Relaxed surfaces of Hg2MoO4 (P21/c)

Miller indices refer to the conventional cell with roughly a = 5.2 Å, b = 9.5 Å, c = 11.2 Å, beta = 99.3°. A slab's termination, or an adsorbate's site, needn't be the most stable one. Unless it was free, the lattice is the bulk crystal's, which may come from another functional.

A (102) slab (24 Hg, 12 Mo and 48 O atoms), relaxed in r2SCAN:
84
Lattice="9.1454 0 0 0 16.3547 0 0 0 25.0351" pbc="T T F"
O 0.165 3.716 7.365
O 4.408 11.894 7.365
O 3.67 5.853 8.42
O 0.902 14.03 8.42
O 4.841 3.112 8.83
Hg 2.539 7.573 8.816
O 8.877 11.289 8.83
Hg 2.034 15.75 8.816
O 6.482 5.447 8.929
O 7.236 13.624 8.929
Hg 3.364 1.563 9.023
Mo 0.354 4.038 9.019
Hg 1.209 9.74 9.023
Mo 4.218 12.215 9.019
Mo 4.887 4.855 9.291
Hg 7.94 7.366 9.324
Mo 8.831 13.033 9.291
Hg 5.778 15.544 9.324
O 0.289 5.825 9.365
O 4.284 14.003 9.365
O 1.95 3.479 9.522
O 2.623 11.656 9.522
Hg 7.113 1.353 9.566
Hg 6.605 9.53 9.566
O 8.262 3.09 9.967
O 5.456 11.267 9.967
O 0.152 0.065 10.672
O 4.42 8.243 10.672
O 4.64 5.017 11.014
O 9.078 13.194 11.014
O 3.713 1.959 11.763
O 0.86 10.136 11.763
O 8.841 7.447 12.086
O 4.877 15.624 12.086
O 6.536 1.572 12.218
Hg 2.659 3.795 12.186
O 7.182 9.75 12.218
Hg 1.914 11.972 12.186
Mo 0.369 0.174 12.393
Hg 1.105 5.807 12.418
Mo 4.204 8.351 12.393
Hg 3.467 13.985 12.418
Mo 4.942 0.978 12.642
Hg 8.04 3.522 12.618
Mo 8.776 9.155 12.642
Hg 5.678 11.7 12.618
Hg 6.486 5.534 12.849
O 2.609 7.757 12.817
Hg 7.232 13.712 12.849
O 1.964 15.934 12.817
O 0.304 1.883 12.949
O 4.268 10.06 12.949
O 5.432 7.371 13.272
O 8.286 15.548 13.272
O 4.505 4.312 14.021
O 0.067 12.49 14.021
O 4.725 1.087 14.363
O 8.993 9.264 14.363
O 0.883 6.239 15.068
O 3.69 14.417 15.068
O 7.195 5.85 15.513
Hg 2.032 7.977 15.469
O 6.523 14.028 15.513
Hg 2.541 16.154 15.469
Hg 1.205 1.963 15.711
O 8.857 3.504 15.67
Mo 4.258 4.474 15.744
Hg 3.368 10.141 15.711
O 4.861 11.682 15.67
Mo 0.314 12.651 15.744
Mo 8.791 5.291 16.017
Hg 5.782 7.766 16.012
Mo 4.927 13.469 16.017
Hg 7.936 15.944 16.012
O 2.664 3.883 16.106
O 1.909 12.06 16.106
Hg 6.607 1.756 16.219
O 4.304 6.218 16.205
Hg 7.112 9.934 16.219
O 0.269 14.395 16.205
O 5.475 3.476 16.615
O 8.243 11.654 16.615
O 8.981 5.613 17.67
O 4.738 13.79 17.67

A (111) slab (24 Hg, 12 Mo and 48 O atoms), relaxed in r2SCAN:
84
Lattice="10.503 0 0 3.528 12.4196 0 0 0 27.327" pbc="T T F"
O 6.733 11.281 7.515
O 10.628 6.717 8.096
O 10.013 3.892 8.178
Hg 12.018 8.23 8.508
O 2.903 1.517 8.616
O 4.204 12.03 8.605
Hg 13.389 10.358 8.715
Mo 5.997 12.199 8.731
Hg 4.692 2.655 8.789
Mo 9.912 5.362 9.04
Hg 6.596 4.308 9.103
O 8.154 5.725 9.408
O 3.054 6.452 9.38
O 5.625 0.436 9.531
O 11.945 12.245 9.995
O 6.478 11.544 10.341
Hg 9.881 1.308 10.471
O 10.8 5.171 10.545
Mo 10.237 12.039 10.606
O 9.741 10.311 10.651
Mo 3.641 5.723 10.846
Hg 1.321 2.909 10.884
O 3.183 3.958 10.901
O 5.415 5.784 10.893
Hg 6.907 9.534 10.889
O 4.162 9.536 10.95
O 7.867 3.019 11.114
Hg 7.357 7.124 11.543
Hg 10.308 8.653 11.964
O 6.53 0.341 12.186
O 2.993 6.593 12.225
O 12.228 10.192 12.277
Mo 3.468 10.156 12.425
O 3.987 11.873 12.626
Hg 2.4 0.43 12.654
Mo 7.63 3.672 12.714
O 7.974 5.425 12.732
Hg 4.457 1.902 12.912
Hg 11.008 6.388 12.916
O 5.935 3.415 13.272
O 11.427 4.349 13.479
O 6.642 10.61 13.469
O 3.936 9.18 13.848
O 8.721 2.919 13.858
O 9.428 10.113 14.055
Hg 4.355 7.141 14.411
Hg 10.906 11.626 14.415
O 7.389 8.104 14.595
Mo 7.733 9.857 14.613
Hg 9.436 0.679 14.673
O 0.873 1.656 14.701
Mo 1.392 3.373 14.902
O 3.135 3.337 15.05
O 5.306 0.768 15.141
O 12.37 6.936 15.102
Hg 5.056 4.876 15.363
Hg 8.006 6.405 15.784
O 7.496 10.51 16.213
Hg 8.456 3.995 16.438
O 11.201 3.993 16.377
O 9.949 7.745 16.434
O 12.18 9.571 16.426
Hg 3.539 10.62 16.442
Mo 11.722 7.806 16.481
Mo 5.127 1.49 16.721
O 5.622 3.218 16.676
O 4.563 8.358 16.782
Hg 5.483 12.22 16.856
O 8.886 1.985 16.986
O 3.418 1.284 17.331
O 6.211 0.674 17.796
O 12.309 7.077 17.947
O 7.21 7.804 17.919
Hg 8.767 9.221 18.224
Mo 5.451 8.167 18.287
Hg 10.671 10.874 18.538
Mo 9.366 1.329 18.596
Hg 1.974 3.171 18.612
O 0.657 1.499 18.722
O 12.46 12.012 18.711
Hg 3.345 5.299 18.819
O 5.351 9.637 19.149
O 4.735 6.812 19.231
O 8.63 2.248 19.812

A (011) slab (16 Hg, 8 Mo and 32 O atoms), relaxed in r2SCAN with the first 20 atoms held:
56
Lattice="5.1648 0 0 2.0096 14.1018 0 0 0 27.6399" pbc="T T F"
Hg 4.602 3.727 11.254
Mo 2.307 6.89 11.565
Mo 1.302 0.317 12.126
Hg 4.723 9.501 12.342
O 3.671 7.631 12.487
Hg 6.117 11.633 12.527
O 1.344 5.785 12.603
O 2.349 13.218 13.052
O 1.968 1.425 13.303
Hg 3.208 3.571 13.389
Hg 5.112 6.052 14.251
O 1.187 8.198 14.337
O 2.816 10.506 14.588
O 1.811 3.837 15.037
Hg 4.213 12.091 15.113
O 4.649 1.992 15.152
Hg 3.597 0.121 15.298
Mo 1.853 9.306 15.514
Mo 0.848 2.732 16.075
Hg 3.718 5.896 16.386
O 1.149 2.431 7.442
O 2.604 4.931 7.454
O 1.852 9.835 7.895
Hg 4.061 6.347 8.084
O 3.833 11.956 8.212
Hg 4.993 0.998 8.311
Hg 5.681 8.27 8.296
Mo 1.879 3.672 8.493
Hg 5.324 13.333 8.984
Mo 2.846 10.759 9.075
O 3.094 2.868 9.432
O 5.736 4.338 9.503
O 3.905 9.653 9.915
O 1.803 11.631 10.184
O 2.992 5.905 10.285
O 1.304 8.109 10.824
O 0.384 1.247 10.949
O 4.592 13.532 11.27
O 5.737 10.193 16.37
O 2.771 8.376 16.691
O 1.851 1.514 16.816
O 5.328 3.717 17.355
O 3.362 12.093 17.456
O 6.424 14.071 17.725
O 2.584 5.284 18.137
O 5.226 6.755 18.208
Mo 2.319 12.966 18.565
Hg 5.005 10.391 18.656
Mo 1.276 5.951 19.147
Hg 2.638 1.352 19.344
Hg 3.327 8.625 19.329
O 6.496 11.768 19.428
Hg 4.259 3.275 19.556
O 3.313 13.889 19.745
O 5.716 4.692 20.186
O 2.006 7.192 20.198

A (101) slab (24 Hg, 12 Mo and 48 O atoms), relaxed in r2SCAN:
84
Lattice="9.1454 0 0 0 12.911 0 0 0 30.7152" pbc="T T F"
O 0.017 5.476 7.391
Mo 0.311 5.812 9.029
O 0.159 7.498 9.345
O 2.029 5.295 9.507
O 4.331 9.72 9.664
Hg 2.466 3.278 9.754
Hg 2.122 0.782 9.962
O 0.983 11.941 10.026
O 8.255 4.91 10.095
Hg 7.155 3.119 10.158
Hg 5.737 1.013 10.421
O 7.305 12.072 10.693
O 4.244 12.42 10.77
Mo 4.199 10.609 11.098
Mo 8.861 11.521 11.236
O 0.081 2.269 11.538
O 8.758 9.747 11.483
Hg 1.166 8.268 11.742
O 2.64 10.252 11.832
O 3.75 4.35 11.936
Hg 2.623 6.195 12.012
Hg 6.663 8.276 12.289
O 5.492 10.065 12.252
Hg 7.966 6.089 12.503
O 6.54 4.075 12.624
O 0.059 12.295 12.771
O 4.871 1.831 13.072
Mo 4.917 3.626 13.115
Mo 0.389 2.817 13.163
O 0.294 4.607 13.212
O 2.029 2.395 13.602
O 4.449 7.264 13.636
Hg 3.467 0.393 13.933
Hg 2.014 11.242 14.282
Hg 7.309 0.206 14.381
O 8.388 2.077 14.351
O 0.951 9.403 14.391
O 4.641 4.226 14.719
Hg 5.748 11.126 14.722
O 7.264 9.157 14.827
Mo 4.261 7.818 15.274
O 8.898 6.88 15.354
Mo 8.834 8.674 15.441
O 4.325 9.613 15.361
O 2.691 7.336 15.888
Hg 1.175 5.367 15.993
O 0.068 12.266 15.997
Hg 2.737 3.376 16.335
O 5.524 7.09 16.324
O 3.815 1.504 16.365
Hg 6.587 5.251 16.433
Hg 8.04 3.189 16.783
O 6.602 1.186 17.113
O 9.022 9.228 17.079
O 4.867 11.886 17.503
Mo 4.961 0.764 17.552
O 0.298 1.751 17.643
Mo 0.344 12.867 17.601
O 4.632 4.198 17.944
O 1.967 12.418 18.091
Hg 3.393 10.404 18.212
Hg 2.09 8.217 18.426
O 0.919 6.427 18.463
Hg 7.196 10.297 18.704
O 8.322 12.143 18.78
O 7.212 6.241 18.883
Hg 5.738 8.224 18.973
O 4.653 1.313 19.177
O 4.186 6.745 19.232
Mo 4.288 4.971 19.479
Mo 8.771 5.883 19.617
O 8.816 4.073 19.945
O 2.733 4.421 20.022
Hg 1.164 2.569 20.294
Hg 2.583 0.463 20.557
O 3.683 11.583 20.62
O 5.556 4.552 20.689
Hg 6.695 2.799 20.753
Hg 7.039 0.304 20.961
O 8.904 6.773 21.051
O 6.602 11.198 21.208
O 4.732 8.994 21.37
Mo 4.884 10.681 21.687
O 4.59 11.017 23.324
